Crystal record: Li2BaGeSe2S2 (Fmm2)

This crystal was derived from Li2PbGeSe4 (I-42m; itself a constructed crystal) by replacing 50% of the Se by S in an ordered pattern, then replacing Pb by Ba.

Method
The geometry is from HSE06 (our DFT code, 420 eV cutoff) under symmetry constraints. Single-point runs followed with G0W0@PBEsol (VASP). Values from r2SCAN (our DFT code) follow a separate relaxation.

Computing times, on virtual CPUs of a shared AMD EPYC server
Method | k-points | One run
HSE06 (our DFT code) | 4×4×4 | 79 s on 2 CPUs
r2SCAN (our DFT code) | 5×5×5 | 58 s on 1 CPU
r2SCAN+SOC (our DFT code) | 5×5×5 | 83 s on 1 CPU
DSH (VASP) | 3×3×3 | not given
G0W0@PBEsol (VASP) | 4×4×4 | not given
QSGW (VASP) | 2×2×2 | not given
G0W0+BSE (VASP) | 6×6×6 | not given
One run is the wall time to compute the 8-atom cell from scratch, at fixed geometry with those k-points, plus any analysis of its bands, orbitals and charges, which differs between methods. One run of DSH (VASP) leaves out the run for its permittivity. Semilocal runs correct the energies, forces and stresses of HSE06 (our DFT code) for a coarse k-mesh, and a single run's time leaves them out. The time of a method with +BSE in its name includes its semilocal bands and screening, but not the run whose gap it borrows.

The G0W0@PBEsol gap is rough, as its basis and k-mesh aren't fully converged. The formation energy's elemental references include the S8 molecule.

Structure
The crystal is orthorhombic (Fmm2). Its primitive cell in POSCAR format:
Li2BaGeSe2S2
1.0
-3.4656 3.4656 4.1517
3.4656 -3.4656 4.1517
3.3524 3.3524 -4.1517
Li Ge S Se Ba
2 1 2 2 1
Direct
0.7643 0.2643 0.5
0.2643 0.7643 0.5
0.4896 0.4896 0
0.5263 0.5263 0.3818
0.1445 0.1445 0.6182
0.4614 0.8505 0
0.8505 0.4614 0
0.9992 0.9992 0

Stability
At 0 K, HSE06 finds no imaginary vibration at the zone centre.

Properties
Band gap (eV): HSE06 gives 2.79, G0W0@PBEsol gives 3.15, r2SCAN gives 2.19
Formation energy (eV/atom): HSE06 gives −1.345, r2SCAN gives −1.403
Volume per atom (Å³): HSE06 gives 24.12, r2SCAN gives 24.20
Harmonic-mean electron mass (m_e): r2SCAN gives 0.430
Harmonic-mean hole mass (m_e): r2SCAN gives 0.90
Highest TO phonon at Γ (cm⁻¹): HSE06 gives 395, r2SCAN gives 387

In HSE06 the gap is direct. QSGW tends to overestimate gaps. The self-consistent QSGW in the program VASP gives a band gap of 3.91 eV. Excitons were added by the Bethe-Salpeter equation (G0W0+BSE, in VASP), on r2SCAN bands moved rigidly to the gap of G0W0@PBEsol. The equation's k-mesh and limited bands can put its refractive index 5% off, or 10% near the absorption edge. Too narrow a borrowed gap puts the excitons too low by as much, and an index too high. In G0W0+BSE, the mean refractive index at 589 nm is 2.37.